Relaxed structures: Fm-3m KCl(100) on I4/mmm K2UO4(001)

1 cell of KCl(100) on 1 of K2UO4(001), with [01-1] along [010]; the film is strained by −2.3% and −2.3% in the plane and +0.7% along its normal. The learned potential PET-MAD placed the film on the substrate, for up to three pairs of terminations. DFT then relaxed up to 6 Å on each side of the interface, with the rest of the substrate held and the rest of the film rigid, and the same atoms of each slab alone.

The interface (6 Cl, 12 K, 12 O and 3 U atoms), relaxed in r2SCAN+rVV10:
33
Lattice="4.3129 0 0 0 4.3129 0 0 0 50.4" pbc="T T F"
K 2.154 2.157 7.423
O 4.308 0.007 7.473
O 2.152 0.001 9.378
U 4.309 0.004 9.391
O 4.304 2.16 9.384
O 4.309 0.005 11.32
K 2.156 2.163 11.387
K 0 0 13.939
O 2.156 2.156 13.998
O 2.156 0 15.934
O 0 2.156 15.934
U 2.156 2.156 15.934
K 0 0 17.929
O 2.156 2.156 17.87
K 2.158 2.146 20.503
O 0.003 4.304 20.565
O 0.003 2.146 22.488
U 0.002 4.303 22.495
O 2.159 4.303 22.489
K 2.159 2.146 24.403
O 0.003 4.302 24.423
K 0.006 4.292 27.233
Cl 2.163 2.135 27.394
Cl 0.005 4.287 30.424
K 2.161 2.131 30.467
Cl 2.158 2.127 33.577
K 0.002 4.284 33.577
K 2.158 2.127 36.718
Cl 0.002 4.284 36.718
Cl 2.162 2.131 39.857
K 0.008 4.288 39.856
K 2.157 2.13 42.967
Cl 0 4.287 42.991

The strained slab of Fm-3m KCl(100) alone (6 Cl and 6 K atoms), relaxed in r2SCAN+rVV10:
12
Lattice="4.3129 0 0 0 4.3129 0 0 0 28.8" pbc="T T F"
Cl 2.164 2.142 6.56
K 0.008 4.3 6.582
K 2.167 2.124 9.689
Cl 0.009 4.282 9.69
Cl 2.167 2.124 12.827
K 0.011 4.281 12.827
K 2.167 2.124 15.968
Cl 0.011 4.281 15.968
Cl 2.171 2.128 19.106
K 0.017 4.285 19.106
K 2.167 2.127 22.217
Cl 0.009 4.284 22.24
